Relaxed structures: AlAs0.4375P0.5625/MgS on GaAs(110)

Each layer is strained to the substrate's lattice, and an alloy is one quasirandom cell.

A superlattice of the two layers (Al32As14Mg32P18S32), relaxed in r2SCAN:
128
Lattice="7.9917 0 0 0 11.302 0 0 0 31.4902" pbc="T T T"
As 2.01 10.045 0.94
Al -0.001 0.106 0.99
Al 3.997 0.148 1.046
As 2.005 4.355 0.969
P 5.985 4.372 0.993
Al 4.036 5.707 0.986
Al 7.949 5.692 1
As 5.982 10.044 0.97
P 4.011 1.608 2.939
As 7.978 1.61 2.924
Al 5.952 3.033 2.948
As 4.009 7.214 2.92
As 7.978 7.214 2.921
Al 1.998 8.634 2.922
Al 2.041 2.988 2.986
Al 5.993 8.676 2.982
Al 7.943 0.148 4.908
Al 4.043 0.182 4.878
P 2.004 4.393 4.907
P 5.987 4.396 4.907
Al 7.99 5.745 4.904
Al 3.997 5.752 4.909
As 2.005 10.067 4.901
P 5.986 10.065 4.91
P 4.01 1.604 6.795
P 7.977 1.604 6.792
Al 2 2.933 6.782
Al 5.992 2.976 6.821
P 4.01 7.208 6.793
P 7.978 7.206 6.792
Al 2.003 8.544 6.821
Al 5.988 8.588 6.782
Al 3.998 0.23 8.743
Al 7.99 0.194 8.705
P 5.987 4.394 8.746
Al 4.044 5.796 8.704
Al 7.943 5.788 8.708
As 2.004 4.396 8.755
As 2.007 10.067 8.751
As 5.986 10.067 8.754
P 4.012 1.607 10.701
As 7.978 1.606 10.708
Al 5.953 3.031 10.714
As 4.011 7.205 10.712
As 7.976 7.206 10.708
Al 1.998 8.623 10.727
Al 2.041 2.986 10.77
Al 5.994 8.67 10.773
Al 4.041 0.197 12.637
Al 7.946 0.159 12.689
P 2.005 4.398 12.703
P 5.987 4.398 12.685
Al 3.997 5.763 12.7
Al 7.991 5.753 12.686
As 2.007 10.077 12.702
P 5.985 10.073 12.704
Al 1.998 2.866 14.521
Al 5.994 2.878 14.521
Al 5.99 8.518 14.52
P 4.003 1.575 14.553
P 7.984 1.574 14.577
P 4.005 7.197 14.578
P 7.983 7.198 14.563
Al 2.001 8.482 14.563
S 1.997 4.112 16.498
S 5.994 4.116 16.501
Mg 3.998 5.583 16.494
Mg 7.99 5.588 16.486
S 1.997 9.755 16.519
S 5.994 9.763 16.493
Mg 0.002 11.237 16.478
Mg 3.994 11.237 16.459
S 0.001 1.253 18.543
S 3.995 1.251 18.53
Mg 1.998 2.656 18.498
Mg 5.994 2.654 18.497
S -0.001 6.908 18.548
Mg 1.998 8.308 18.52
Mg 5.993 8.311 18.499
S 3.997 6.907 18.551
S 1.998 4.074 20.491
S 5.993 4.072 20.494
Mg 3.997 5.482 20.526
Mg 7.99 5.482 20.525
S 1.998 9.732 20.505
S 5.993 9.729 20.492
Mg -0.001 11.138 20.524
Mg 3.997 11.141 20.519
S -0.001 1.254 22.512
S 3.996 1.252 22.513
Mg 1.998 2.661 22.487
Mg 5.994 2.663 22.494
S -0.001 6.902 22.513
S 3.997 6.902 22.513
Mg 1.998 8.312 22.494
Mg 5.993 8.314 22.487
S 1.998 4.077 24.477
S 5.994 4.074 24.49
Mg -0.001 5.487 24.505
Mg 3.997 5.486 24.503
S 1.998 9.732 24.481
S 5.993 9.731 24.478
Mg -0.001 11.14 24.503
Mg 3.996 11.142 24.509
S 0 1.248 26.5
S 3.996 1.246 26.514
Mg 1.998 2.656 26.462
Mg 5.993 2.656 26.48
S 0 6.906 26.499
S 3.996 6.904 26.496
Mg 1.999 8.315 26.467
Mg 5.993 8.314 26.465
S 1.997 4.086 28.432
S 1.999 9.732 28.448
S 5.993 9.733 28.446
S 5.995 4.083 28.458
Mg 3.998 5.478 28.482
Mg 7.989 5.483 28.488
Mg 3.998 11.138 28.521
Mg 7.99 11.134 28.497
S 4.008 1.317 30.513
S 7.979 1.31 30.481
Mg 1.997 2.742 30.473
Mg 5.995 2.789 30.536
S 4.008 6.923 30.485
S 7.98 6.921 30.501
Mg 2 8.375 30.485
Mg 5.991 8.396 30.491
